Relaxed structures from a DFT study of La on Ta's site in Ta2O5 (C2/c)

They can include metastable forms and reference structures, such as a clean host or a free molecule. Learned potentials proposed many of the starting structures, and made any amorphous part.

A periodic cell (LaO120Ta47), relaxed in r2SCAN:
168
Lattice="-12.8228 0 -0.0563 -3.7247 7.3006 -10.7666 -3.7247 -7.3006 -10.7666" pbc="T T T"
O -8.035 0.271 -20.128
O -10.656 -0.354 -19.512
O -13.136 0.277 -19.044
O -16.003 -0.283 -18.754
O -12.113 -2.104 -18.183
O -18.501 0.365 -18.148
Ta -16.718 1.238 -17.664
Ta -10.252 -1.19 -17.61
Ta -6.678 -1.15 -17.454
O -8.482 -0.504 -17.477
Ta -13.129 1.283 -17.496
O -14.898 1.938 -17.54
O -17.675 -2.085 -16.896
O -11.264 0.351 -16.882
O -17.679 2.811 -16.87
O -13.781 -0.255 -16.406
O -7.346 -2.686 -16.298
O -7.36 2.188 -16.281
O -16.651 0.282 -16.058
O -10.274 -2.167 -16.031
O -10.24 2.715 -16.037
O -12.766 -2.755 -15.498
O -6.341 -0.341 -15.463
O -12.751 2.069 -15.528
Ta -17.316 -1.206 -14.96
Ta -10.898 1.202 -14.97
Ta -10.908 -3.65 -14.914
O -15.539 -1.935 -14.866
O -15.543 2.922 -14.852
Ta -17.313 3.65 -14.929
O -9.138 -4.343 -14.806
Ta -13.777 -1.179 -14.838
O -9.125 0.491 -14.837
Ta -13.764 3.611 -14.787
Ta -7.348 -3.62 -14.731
Ta -7.353 1.203 -14.732
O -11.922 -0.34 -14.201
O -11.9 4.497 -14.205
O -5.521 -2.758 -14.138
O -5.502 2.104 -14.135
O -14.439 0.283 -13.666
O -14.412 5.117 -13.706
O -8.033 -2.13 -13.618
O -8.011 2.698 -13.599
O -17.366 -5.087 -13.423
O -14.569 -4.676 -13.433
O -17.315 -0.255 -13.378
O -10.902 2.131 -13.37
O -17.293 4.634 -13.361
O -10.908 -2.675 -13.345
O -13.409 -2.018 -12.913
O -7.008 -4.491 -12.753
O -6.992 0.352 -12.778
O -13.413 2.753 -12.834
O -6.995 5.233 -12.765
Ta -11.515 -1.131 -12.269
Ta -11.544 3.627 -12.254
Ta -11.615 -6.057 -12.221
O -9.839 -5.343 -12.16
O -15.125 -5.163 -12.156
Ta -5.174 -3.646 -12.194
O -16.239 -2.795 -12.158
Ta -5.152 1.245 -12.209
O -9.786 4.368 -12.158
Ta -5.142 6.124 -12.175
Ta -8.059 -6.048 -12.051
O -9.769 -0.444 -12.117
Ta -14.415 1.225 -12.078
O -16.197 1.924 -12.142
Ta -14.406 6 -12.071
Ta -14.424 -3.278 -11.967
Ta -7.992 -1.186 -12.039
Ta -8.006 3.681 -12.04
O -12.557 5.15 -11.56
O -12.582 0.362 -11.517
O -6.183 2.776 -11.456
O -12.687 -4.518 -11.437
O -6.191 -2.104 -11.444
O -15.048 -0.335 -10.96
O -15.117 4.495 -11.011
O -8.713 -2.673 -10.946
O -8.7 2.182 -10.911
O -8.702 7.049 -10.938
O -11.563 -7.029 -10.668
O -11.688 -2.147 -10.728
O -11.566 2.685 -10.663
O -5.01 -4.669 -10.647
O -5.159 0.272 -10.634
O -5.178 5.118 -10.637
O -13.988 6.768 -10.245
O -7.698 -5.168 -10.149
O -14.234 -2.902 -10.084
O -7.671 -0.33 -10.09
O -14.094 2.063 -10.121
O -7.683 4.525 -10.096
La -15.23 -5.927 -9.822
Ta -12.277 6.053 -9.55
Ta -5.886 -6.152 -9.511
O -10.437 -4.367 -9.459
Ta -12.184 -3.676 -9.527
Ta -5.839 -1.197 -9.508
O -10.478 0.478 -9.452
Ta -12.246 1.212 -9.541
Ta -5.853 3.633 -9.509
O -10.478 5.322 -9.498
Ta -8.659 -3.639 -9.375
O -4.071 -1.914 -9.397
Ta -8.711 1.208 -9.354
O -4.078 2.917 -9.405
Ta -15.125 3.615 -9.386
Ta -8.739 6.063 -9.369
Ta -15.153 -1.138 -9.288
O -6.86 -2.751 -8.782
O -13.28 -0.337 -8.81
O -6.872 2.093 -8.762
O -13.269 4.482 -8.816
O -13.156 -5.136 -8.744
O -9.389 -2.128 -8.292
O -3.082 -4.419 -8.205
O -3.004 0.335 -8.223
O -9.394 2.667 -8.2
O -2.94 5.137 -8.239
O -5.865 -5.1 -7.957
O -12.225 -2.629 -8.004
O -12.254 2.156 -7.965
O -5.832 -0.248 -7.933
O -5.855 4.6 -7.942
O -8.375 -4.488 -7.439
O -14.752 -2.03 -7.426
O -8.348 0.342 -7.404
O -14.775 2.778 -7.435
Ta -12.9 -1.178 -6.85
Ta -12.937 3.682 -6.867
Ta -6.475 -3.621 -6.848
Ta -6.539 1.236 -6.817
O -11.161 4.383 -6.775
O -4.754 -2.861 -6.661
Ta -9.363 -1.226 -6.699
O -11.127 -0.465 -6.735
O -4.758 1.963 -6.712
Ta -9.391 3.677 -6.655
Ta -2.96 -3.604 -6.627
Ta -2.992 1.281 -6.591
O -7.532 -2.072 -6.095
O -13.941 0.366 -6.117
O -7.557 2.771 -6.066
O -10.034 -2.728 -5.599
O -3.618 -0.264 -5.532
O -10.078 2.22 -5.446
O -12.906 -2.153 -5.29
O -6.525 0.264 -5.255
O -12.925 2.71 -5.296
O -9.036 -0.361 -4.741
O -2.631 2.103 -4.709
O -2.587 -2.741 -4.635
Ta -13.583 1.202 -4.2
Ta -7.149 -1.266 -4.14
O -5.382 -1.939 -4.014
O -11.817 0.5 -4.035
Ta -9.997 1.103 -3.984
Ta -3.605 -1.213 -3.939
O -1.775 -0.323 -3.359
O -8.28 2.135 -3.384
O -4.299 0.303 -2.864
O -7.202 -0.241 -2.606
O -9.68 0.306 -2.063
O -12.445 -0.489 -1.306
O -2.485 0.356 -0.71

A periodic cell (LaO120Ta47, charge +2), relaxed in r2SCAN:
168
Lattice="-12.8228 0 -0.0563 -3.7247 7.3006 -10.7666 -3.7247 -7.3006 -10.7666" pbc="T T T"
O -8.018 0.277 -20.119
O -10.653 -0.351 -19.519
O -13.131 0.294 -19.069
O -16.007 -0.28 -18.757
O -12.117 -2.089 -18.193
O -18.502 0.365 -18.154
Ta -16.714 1.237 -17.665
Ta -10.246 -1.177 -17.621
O -14.901 1.949 -17.564
Ta -6.67 -1.143 -17.451
O -8.477 -0.505 -17.469
Ta -13.127 1.3 -17.521
O -17.671 -2.084 -16.884
O -11.274 0.356 -16.893
O -17.679 2.81 -16.881
O -13.806 -0.248 -16.453
O -7.324 -2.695 -16.278
O -7.357 2.186 -16.288
O -16.646 0.284 -16.054
O -10.239 2.723 -16.053
O -10.274 -2.156 -16.03
O -12.781 -2.74 -15.498
O -12.756 2.069 -15.542
O -6.337 -0.353 -15.45
Ta -17.305 -1.201 -14.957
Ta -10.894 1.219 -14.987
Ta -10.896 -3.624 -14.926
Ta -13.776 -1.135 -14.879
O -15.547 2.926 -14.865
Ta -17.318 3.645 -14.938
O -9.124 -4.327 -14.784
O -15.527 -1.918 -14.849
O -9.126 0.494 -14.84
Ta -13.768 3.608 -14.796
Ta -7.322 -3.628 -14.721
Ta -7.354 1.205 -14.736
O -11.926 -0.339 -14.204
O -11.898 4.494 -14.22
O -5.444 -2.83 -14.102
O -5.498 2.104 -14.138
O -14.433 0.307 -13.684
O -14.411 5.12 -13.717
O -7.961 -2.158 -13.574
O -8.007 2.702 -13.606
O -14.686 -4.624 -13.537
O -10.926 -2.655 -13.354
O -17.326 -0.273 -13.362
O -10.907 2.134 -13.379
O -17.293 4.649 -13.38
O -16.968 -5.151 -13.283
O -13.427 -1.972 -12.902
O -6.86 -4.568 -12.774
O -6.992 0.36 -12.774
O -13.413 2.763 -12.839
O -6.992 5.242 -12.781
O -15.688 -5.373 -12.733
Ta -11.62 -6.126 -12.271
Ta -11.509 -1.097 -12.28
Ta -11.544 3.626 -12.255
O -9.859 -5.352 -12.185
Ta -5.153 1.25 -12.204
O -16.2 1.933 -12.152
O -9.787 4.371 -12.168
Ta -5.142 6.111 -12.168
Ta -5.229 -3.565 -12.135
O -16.2 -2.906 -12.122
O -9.765 -0.41 -12.126
Ta -14.421 1.239 -12.088
Ta -14.413 5.976 -12.07
Ta -8.077 -6.077 -12.037
Ta -14.357 -3.261 -12.026
Ta -8.009 -1.147 -12.025
Ta -8.009 3.682 -12.045
O -12.562 5.157 -11.565
O -12.918 -4.606 -11.462
O -12.585 0.362 -11.517
O -6.184 2.78 -11.458
O -6.164 -2.079 -11.409
O -8.695 -2.663 -10.96
O -15.063 -0.324 -10.975
O -15.129 4.483 -11.009
O -8.71 7.044 -10.954
O -8.703 2.184 -10.922
O -11.716 -2.205 -10.795
O -11.584 -7.02 -10.679
O -4.996 -4.678 -10.654
O -11.573 2.69 -10.662
O -5.168 0.292 -10.617
O -5.174 5.109 -10.634
O -7.692 -5.159 -10.173
O -14 6.772 -10.244
O -14.247 -2.887 -10.124
O -7.673 -0.324 -10.089
O -14.098 2.062 -10.119
O -7.686 4.53 -10.101
La -15.236 -5.918 -9.839
Ta -12.204 -3.713 -9.576
Ta -5.877 -6.163 -9.524
O -10.449 -4.372 -9.53
Ta -5.841 -1.155 -9.463
O -10.487 0.483 -9.461
Ta -12.256 1.224 -9.533
Ta -5.858 3.629 -9.506
O -10.485 5.336 -9.505
Ta -12.294 6.053 -9.548
Ta -8.665 -3.64 -9.394
O -4.081 -1.903 -9.402
Ta -8.726 1.227 -9.355
O -4.084 2.908 -9.392
Ta -15.136 3.612 -9.378
Ta -8.745 6.056 -9.365
Ta -15.158 -1.143 -9.315
O -13.171 -5.147 -8.765
O -6.863 -2.733 -8.789
O -13.278 -0.353 -8.827
O -6.881 2.093 -8.757
O -13.272 4.48 -8.806
O -9.4 -2.133 -8.317
O -3.079 -4.432 -8.216
O -3.006 0.332 -8.217
O -9.397 2.69 -8.211
O -2.94 5.129 -8.227
O -5.865 -5.098 -7.972
O -12.187 -2.686 -8.038
O -5.816 -0.235 -7.883
O -12.265 2.151 -7.948
O -5.862 4.605 -7.943
O -8.377 -4.474 -7.464
O -14.741 -2.045 -7.454
O -8.353 0.346 -7.406
O -14.781 2.771 -7.417
Ta -6.461 -3.626 -6.877
Ta -12.872 -1.265 -6.921
Ta -12.942 3.688 -6.863
O -11.131 -0.481 -6.771
Ta -6.583 1.25 -6.803
O -11.172 4.397 -6.773
O -4.747 -2.857 -6.677
Ta -9.372 -1.24 -6.721
O -4.791 1.999 -6.708
Ta -9.403 3.699 -6.662
Ta -2.961 -3.614 -6.638
Ta -3.056 1.304 -6.622
O -7.526 -2.064 -6.101
O -13.899 0.345 -6.144
O -7.568 2.793 -6.056
O -10.03 -2.73 -5.612
O -3.587 -0.234 -5.523
O -10.07 2.199 -5.501
O -12.905 -2.161 -5.319
O -12.922 2.729 -5.267
O -6.543 0.287 -5.235
O -9.04 -0.366 -4.76
O -2.585 -2.725 -4.651
O -2.578 2.092 -4.689
Ta -13.583 1.097 -4.402
Ta -7.15 -1.3 -4.184
O -11.823 0.499 -4.11
O -5.378 -1.932 -4.035
Ta -9.977 1.104 -4.032
Ta -3.603 -1.211 -3.936
O -1.758 -0.275 -3.35
O -8.339 2.164 -3.377
O -4.305 0.306 -2.866
O -7.249 -0.265 -2.616
O -9.757 0.342 -2.066
O -12.448 -0.496 -1.284
O -2.487 0.343 -0.705

A periodic cell (LaO120Ta47, charge +4), relaxed in r2SCAN:
168
Lattice="-12.8228 0 -0.0563 -3.7247 7.3006 -10.7666 -3.7247 -7.3006 -10.7666" pbc="T T T"
O -7.96 0.306 -20.133
O -10.642 -0.382 -19.55
O -13.105 0.282 -19.074
O -16.23 -0.227 -18.77
O -12.114 -2.114 -18.215
O -18.773 0.629 -18.016
O -6.982 1.631 -17.828
Ta -10.259 -1.241 -17.637
Ta -16.564 1.318 -17.648
O -8.491 -0.554 -17.478
Ta -13.029 1.223 -17.508
O -14.822 1.981 -17.533
Ta -6.779 -1.391 -17.344
O -17.685 -2.072 -16.921
O -11.246 0.342 -16.905
O -17.667 2.831 -16.863
O -13.781 -0.254 -16.44
O -7.289 2.045 -16.447
O -7.418 -2.819 -16.317
O -16.692 0.288 -16.105
O -10.162 2.695 -16.073
O -10.265 -2.189 -16.046
O -12.758 -2.762 -15.523
O -6.372 -0.388 -15.487
O -12.68 2.068 -15.536
Ta -17.295 -1.239 -14.98
Ta -10.872 1.213 -14.959
Ta -10.919 -3.664 -14.929
O -15.516 -1.925 -14.89
Ta -13.749 -1.18 -14.864
Ta -17.18 3.61 -14.889
O -9.144 -4.381 -14.783
O -9.075 0.486 -14.847
O -15.461 2.882 -14.842
Ta -13.665 3.632 -14.808
Ta -7.363 -3.722 -14.644
Ta -7.312 1.059 -14.559
O -5.513 -2.769 -14.168
O -11.883 -0.339 -14.218
O -5.471 2.096 -14.17
O -11.874 4.503 -14.211
O -14.399 0.3 -13.707
O -7.97 2.722 -13.725
O -14.407 5.111 -13.742
O -8.017 -2.149 -13.637
O -14.554 -4.673 -13.466
O -17.38 -5.103 -13.439
O -10.908 -2.692 -13.355
O -17.32 -0.245 -13.417
O -10.858 2.145 -13.375
O -17.26 4.63 -13.365
O -13.394 -2.007 -12.942
O -7.011 -4.503 -12.759
O -7.001 0.326 -12.802
O -13.358 2.768 -12.839
O -6.988 5.237 -12.804
Ta -11.498 -1.148 -12.287
Ta -11.637 -6.077 -12.233
O -15.145 -5.157 -12.211
Ta -5.13 -3.657 -12.2
O -16.226 -2.781 -12.206
Ta -5.063 1.248 -12.208
O -16.145 1.945 -12.153
Ta -11.514 3.642 -12.239
O -9.748 4.363 -12.173
Ta -5.133 6.127 -12.186
O -9.858 -5.329 -12.128
O -9.752 -0.472 -12.12
Ta -14.349 1.234 -12.121
Ta -7.978 3.65 -12.1
Ta -14.418 5.974 -12.106
Ta -8.106 -6.025 -11.967
Ta -14.409 -3.27 -12.01
Ta -8.009 -1.291 -11.998
O -6.184 -2.135 -11.461
O -12.559 0.361 -11.532
O -6.159 2.762 -11.507
O -12.55 5.171 -11.536
O -12.722 -4.542 -11.426
O -8.738 -2.743 -10.966
O -15.033 -0.335 -11.02
O -8.666 2.149 -10.984
O -15.103 4.487 -11.031
O -8.712 7.029 -10.958
O -11.594 -7.009 -10.651
O -4.944 -4.685 -10.652
O -11.721 -2.165 -10.738
O -5.13 0.252 -10.66
O -11.542 2.691 -10.661
O -5.181 5.118 -10.654
O -14.037 6.805 -10.274
O -7.682 -5.177 -10.151
O -14.286 -2.942 -10.104
O -7.653 -0.359 -10.123
O -14.073 2.053 -10.136
O -7.691 4.503 -10.147
La -15.205 -5.911 -9.96
Ta -12.222 1.2 -9.557
Ta -12.316 6.061 -9.579
Ta -5.859 -6.201 -9.544
Ta -12.195 -3.676 -9.544
Ta -5.814 -1.215 -9.521
O -10.459 0.469 -9.472
Ta -5.84 3.614 -9.545
O -10.515 5.372 -9.472
O -10.453 -4.381 -9.437
O -4.044 -1.949 -9.43
Ta -15.143 -1.116 -9.363
Ta -8.687 1.205 -9.4
O -4.066 2.913 -9.43
Ta -15.106 3.59 -9.41
Ta -8.732 6.013 -9.39
Ta -8.671 -3.657 -9.341
O -6.843 -2.771 -8.808
O -13.263 -0.362 -8.809
O -6.856 2.071 -8.801
O -13.267 4.483 -8.833
O -13.285 -5.069 -8.694
O -9.374 -2.134 -8.315
O -2.989 0.309 -8.246
O -9.374 2.662 -8.247
O -2.914 5.141 -8.244
O -5.833 -5.134 -8
O -12.216 -2.631 -8.015
O -12.242 2.14 -7.973
O -5.854 4.568 -7.97
O -5.811 -0.273 -7.947
O -14.756 -2.109 -7.497
O -14.77 2.762 -7.454
O -8.309 -4.499 -7.447
O -8.323 0.33 -7.439
Ta -6.441 -3.663 -6.888
Ta -12.819 -1.157 -6.869
Ta -12.917 3.661 -6.899
O -4.592 -3.044 -6.834
Ta -6.519 1.234 -6.846
O -11.155 4.375 -6.796
Ta -9.289 -1.232 -6.715
O -11.076 -0.477 -6.716
O -4.736 1.938 -6.731
Ta -9.388 3.64 -6.682
Ta -2.973 1.258 -6.612
Ta -2.804 -3.391 -6.365
O -7.47 -2.096 -6.127
O -13.915 0.341 -6.141
O -7.547 2.759 -6.09
O -9.985 -2.746 -5.631
O -3.58 -0.314 -5.556
O -10.068 2.197 -5.48
O -12.949 -2.187 -5.32
O -6.506 0.264 -5.274
O -12.931 2.713 -5.31
O -9.001 -0.379 -4.76
O -2.632 2.068 -4.716
O -2.643 -2.771 -4.634
Ta -7.113 -1.247 -4.153
Ta -13.56 1.201 -4.223
O -5.354 -1.942 -4.045
O -11.805 0.485 -4.05
Ta -9.982 1.08 -4.012
Ta -3.653 -1.057 -3.854
O -1.774 -0.334 -3.374
O -8.283 2.123 -3.39
O -4.354 0.391 -2.879
O -7.178 -0.246 -2.6
O -9.678 0.293 -2.078
O -12.44 -0.479 -1.318
O -2.482 0.352 -0.725

A periodic cell (LaO120Ta47, charge -1, atomic moments summing to 0.9 μB), relaxed in r2SCAN:
168
Lattice="-12.8228 0 -0.0563 -3.7247 7.3006 -10.7666 -3.7247 -7.3006 -10.7666" pbc="T T T"
O -8.138 0.203 -20.141
O -10.7 -0.346 -19.498
O -13.167 0.259 -19.023
O -16.014 -0.278 -18.745
O -12.102 -2.103 -18.177
O -18.499 0.349 -18.075
Ta -10.246 -1.19 -17.608
Ta -16.7 1.24 -17.629
O -8.472 -0.508 -17.463
Ta -13.124 1.253 -17.471
O -14.891 1.931 -17.5
Ta -6.68 -1.186 -17.413
O -17.664 -2.098 -16.877
O -11.26 0.35 -16.877
O -17.679 2.808 -16.857
O -13.764 -0.27 -16.36
O -7.344 -2.709 -16.289
O -7.354 2.181 -16.278
O -10.266 -2.169 -16.036
O -16.643 0.272 -16.033
O -10.243 2.709 -16.028
O -12.761 -2.784 -15.497
O -12.746 2.069 -15.511
O -6.341 -0.357 -15.437
Ta -10.902 -3.663 -14.914
Ta -17.312 -1.224 -14.94
Ta -10.896 1.192 -14.95
Ta -17.314 3.649 -14.92
O -9.127 -4.364 -14.814
O -15.535 -1.943 -14.848
Ta -13.765 -1.214 -14.789
O -9.12 0.488 -14.831
O -15.544 2.923 -14.84
Ta -13.761 3.61 -14.778
Ta -7.343 -3.654 -14.717
Ta -7.348 1.2 -14.726
O -11.918 -0.342 -14.204
O -11.901 4.49 -14.2
O -5.516 -2.774 -14.128
O -5.503 2.097 -14.131
O -14.41 -4.507 -13.699
O -14.406 5.111 -13.687
O -8.028 -2.152 -13.61
O -14.438 0.274 -13.649
O -8.011 2.697 -13.599
O -17.345 -5.104 -13.39
O -17.317 -0.264 -13.364
O -10.893 2.131 -13.361
O -17.305 4.632 -13.356
O -10.897 -2.692 -13.348
O -13.389 -2.035 -12.875
O -7.014 -4.508 -12.758
O -6.999 0.349 -12.77
O -13.408 2.754 -12.826
O -7.004 5.231 -12.76
Ta -11.559 -1.171 -12.251
Ta -11.61 -6.062 -12.215
O -9.837 -5.342 -12.155
Ta -5.164 -3.642 -12.177
O -16.257 -2.796 -12.179
Ta -5.159 1.235 -12.199
Ta -11.547 3.63 -12.244
Ta -5.153 6.129 -12.169
Ta -14.471 -3.469 -12.066
O -9.788 -0.466 -12.139
Ta -14.424 1.231 -12.074
O -16.204 1.932 -12.148
O -9.783 4.364 -12.146
Ta -14.399 6.038 -12.078
Ta -8.064 -6.051 -12.049
Ta -8.019 -1.19 -12.042
Ta -8.007 3.676 -12.037
O -15.196 -5.19 -11.729
O -12.548 5.154 -11.557
O -12.626 -4.519 -11.461
O -12.59 0.356 -11.504
O -6.183 2.772 -11.454
O -6.197 -2.105 -11.441
O -15.109 4.508 -11.009
O -8.717 -2.675 -10.928
O -15.076 -0.294 -10.943
O -8.695 2.169 -10.917
O -8.72 7.038 -10.935
O -11.555 -7.038 -10.661
O -11.635 -2.141 -10.691
O -11.565 2.68 -10.66
O -5.08 -4.652 -10.618
O -5.168 0.271 -10.626
O -5.182 5.103 -10.645
O -13.97 6.743 -10.246
O -7.744 -5.183 -10.135
O -14.193 -2.877 -10.14
O -7.677 -0.338 -10.091
O -14.088 2.073 -10.119
O -7.684 4.52 -10.091
La -15.277 -6.038 -9.637
Ta -5.932 -6.13 -9.505
Ta -12.23 -3.677 -9.535
Ta -5.848 -1.218 -9.51
Ta -12.249 1.2 -9.54
Ta -5.844 3.626 -9.509
O -10.479 5.305 -9.479
Ta -12.264 6.053 -9.542
O -10.466 -4.361 -9.448
Ta -8.697 -3.64 -9.355
O -4.072 -1.919 -9.411
O -10.475 0.478 -9.447
Ta -8.706 1.201 -9.354
O -4.067 2.922 -9.4
Ta -15.11 3.629 -9.392
Ta -8.74 6.058 -9.367
Ta -15.125 -1.214 -9.342
O -6.864 -2.766 -8.777
O -13.276 -0.345 -8.814
O -6.863 2.087 -8.767
O -13.259 4.482 -8.807
O -13.156 -5.141 -8.712
O -9.386 -2.133 -8.259
O -3.103 -4.357 -8.198
O -2.975 0.285 -8.214
O -9.38 2.688 -8.23
O -2.925 5.15 -8.231
O -12.238 -2.638 -8.001
O -12.253 2.146 -7.962
O -5.845 4.612 -7.953
O -5.861 -5.114 -7.934
O -5.842 -0.261 -7.937
O -8.378 -4.508 -7.427
O -14.749 -2.036 -7.416
O -8.35 0.349 -7.403
O -14.767 2.773 -7.431
Ta -12.931 3.668 -6.86
Ta -6.488 -3.626 -6.836
Ta -12.909 -1.188 -6.849
Ta -6.521 1.233 -6.817
O -11.154 4.372 -6.766
Ta -9.366 -1.204 -6.672
O -11.135 -0.467 -6.736
O -4.742 1.946 -6.725
Ta -9.378 3.672 -6.67
Ta -2.969 -3.585 -6.604
O -4.765 -2.861 -6.643
Ta -2.969 1.245 -6.626
O -7.537 -2.08 -6.093
O -13.936 0.361 -6.111
O -7.537 2.775 -6.086
O -10.039 -2.72 -5.582
O -3.616 -0.266 -5.522
O -10.046 2.161 -5.539
O -12.908 -2.154 -5.281
O -6.515 0.261 -5.256
O -12.918 2.702 -5.287
O -9.025 -0.356 -4.726
O -2.617 2.091 -4.696
O -2.592 -2.743 -4.624
Ta -13.592 1.205 -4.178
Ta -7.171 -1.256 -4.136
O -5.395 -1.939 -4.021
O -11.815 0.51 -4.033
Ta -10.017 1.166 -3.988
Ta -3.624 -1.216 -3.934
O -1.78 -0.326 -3.351
O -8.216 2.096 -3.41
O -4.316 0.296 -2.86
O -7.198 -0.262 -2.586
O -9.691 0.333 -2.065
O -12.452 -0.51 -1.316
O -2.509 0.352 -0.714

A periodic cell (LaO120Ta47, charge +1, atomic moments summing to 0.9 μB), relaxed in r2SCAN:
168
Lattice="-12.8228 0 -0.0563 -3.7247 7.3006 -10.7666 -3.7247 -7.3006 -10.7666" pbc="T T T"
O -8.009 0.303 -20.125
O -10.645 -0.351 -19.514
O -13.126 0.292 -19.059
O -15.995 -0.285 -18.743
O -12.101 -2.082 -18.19
O -18.492 0.358 -18.139
Ta -16.716 1.234 -17.66
Ta -10.238 -1.18 -17.61
O -14.897 1.942 -17.552
O -8.464 -0.504 -17.473
Ta -13.126 1.291 -17.508
Ta -6.665 -1.151 -17.445
O -17.657 -2.091 -16.876
O -11.262 0.357 -16.886
O -17.68 2.803 -16.873
O -13.788 -0.258 -16.437
O -7.308 -2.698 -16.272
O -7.355 2.182 -16.276
O -10.249 -2.154 -16.028
O -16.642 0.282 -16.044
O -10.241 2.728 -16.041
O -12.756 -2.749 -15.504
O -12.752 2.068 -15.535
O -6.331 -0.359 -15.439
Ta -10.889 1.216 -14.98
Ta -10.874 -3.644 -14.917
Ta -17.297 -1.202 -14.95
Ta -13.757 -1.156 -14.862
O -15.546 2.923 -14.858
Ta -17.32 3.638 -14.934
O -9.097 -4.331 -14.782
O -15.519 -1.913 -14.843
O -9.121 0.49 -14.836
Ta -13.767 3.607 -14.786
Ta -7.298 -3.642 -14.718
Ta -7.349 1.198 -14.726
O -11.917 -0.338 -14.208
O -11.899 4.489 -14.208
O -5.43 -2.841 -14.095
O -5.495 2.092 -14.134
O -14.321 -4.446 -13.747
O -14.426 0.312 -13.687
O -14.409 5.112 -13.704
O -7.95 -2.162 -13.567
O -8.003 2.7 -13.601
O -17.324 -0.281 -13.351
O -10.9 2.131 -13.372
O -17.306 4.628 -13.371
O -10.926 -2.666 -13.35
O -17.026 -5.225 -13.175
O -13.425 -1.946 -12.874
O -6.864 -4.557 -12.76
O -6.991 0.361 -12.765
O -13.407 2.762 -12.829
O -6.998 5.236 -12.772
O -15.878 -5.505 -12.513
Ta -11.591 -6.13 -12.262
Ta -11.523 -1.11 -12.273
O -9.834 -5.352 -12.165
Ta -14.357 -3.391 -12.219
O -16.205 -2.927 -12.16
Ta -5.15 1.245 -12.193
O -16.198 1.932 -12.15
Ta -11.54 3.62 -12.247
O -9.782 4.363 -12.156
Ta -5.154 6.095 -12.162
Ta -5.22 -3.541 -12.111
O -9.772 -0.416 -12.133
Ta -14.418 1.234 -12.089
Ta -14.387 5.991 -12.071
Ta -8.054 -6.066 -12.026
Ta -8.017 -1.151 -12.023
Ta -8.006 3.671 -12.034
O -12.549 5.153 -11.554
O -12.874 -4.627 -11.468
O -12.582 0.367 -11.513
O -6.177 2.777 -11.454
O -6.17 -2.056 -11.402
O -15.067 -0.314 -10.972
O -15.095 4.481 -10.997
O -8.697 -2.654 -10.939
O -8.696 2.169 -10.922
O -8.689 7.042 -10.945
O -11.687 -2.188 -10.773
O -11.564 -7.027 -10.666
O -11.568 2.683 -10.653
O -5.04 -4.636 -10.612
O -5.165 0.296 -10.604
O -5.176 5.103 -10.622
O -7.708 -5.154 -10.151
O -14.237 -2.929 -10.181
O -13.989 6.78 -10.233
O -7.671 -0.324 -10.08
O -14.089 2.056 -10.112
O -7.681 4.52 -10.093
La -15.226 -5.885 -9.852
Ta -12.242 -3.707 -9.6
Ta -5.877 -6.149 -9.508
O -10.468 -4.356 -9.533
Ta -5.842 -1.162 -9.457
Ta -12.259 1.212 -9.527
Ta -5.847 3.621 -9.494
O -10.475 5.337 -9.494
Ta -12.285 6.056 -9.539
Ta -8.691 -3.634 -9.372
O -4.08 -1.913 -9.421
Ta -15.122 -1.241 -9.38
O -10.481 0.484 -9.449
O -4.07 2.906 -9.39
Ta -15.119 3.61 -9.377
Ta -8.734 6.056 -9.36
Ta -8.719 1.223 -9.346
O -13.169 -5.156 -8.754
O -6.862 -2.734 -8.778
O -13.274 -0.371 -8.835
O -6.867 2.084 -8.758
O -13.259 4.477 -8.789
O -9.387 -2.128 -8.271
O -3.088 -4.445 -8.2
O -2.973 0.269 -8.219
O -9.376 2.712 -8.236
O -2.932 5.122 -8.22
O -12.199 -2.695 -8.043
O -5.87 -5.101 -7.944
O -5.815 -0.246 -7.875
O -12.261 2.138 -7.938
O -5.851 4.6 -7.936
O -8.382 -4.476 -7.451
O -14.737 -2.067 -7.455
O -8.347 0.359 -7.397
O -14.766 2.754 -7.412
Ta -6.471 -3.619 -6.865
Ta -12.873 -1.282 -6.923
O -11.141 -0.483 -6.765
Ta -6.559 1.252 -6.795
Ta -12.935 3.674 -6.848
O -11.161 4.379 -6.76
O -4.751 -2.856 -6.673
Ta -9.37 -1.208 -6.678
Ta -3.029 1.254 -6.661
O -4.764 1.976 -6.724
Ta -9.383 3.694 -6.666
Ta -2.968 -3.614 -6.628
O -7.531 -2.061 -6.092
O -13.888 0.334 -6.13
O -7.536 2.807 -6.072
O -10.033 -2.72 -5.592
O -10.025 2.154 -5.575
O -3.58 -0.245 -5.515
O -12.904 -2.17 -5.315
O -6.526 0.293 -5.227
O -12.919 2.731 -5.237
O -9.031 -0.34 -4.724
O -2.567 2.08 -4.676
O -2.59 -2.731 -4.642
Ta -13.594 1.09 -4.387
Ta -7.185 -1.277 -4.171
O -11.821 0.531 -4.084
O -5.396 -1.92 -4.041
Ta -10.005 1.208 -3.999
Ta -3.625 -1.219 -3.93
O -8.186 2.094 -3.413
O -1.752 -0.292 -3.341
O -4.292 0.303 -2.853
O -7.225 -0.3 -2.573
O -9.739 0.348 -2.053
O -12.448 -0.569 -1.277
O -2.471 0.35 -0.694
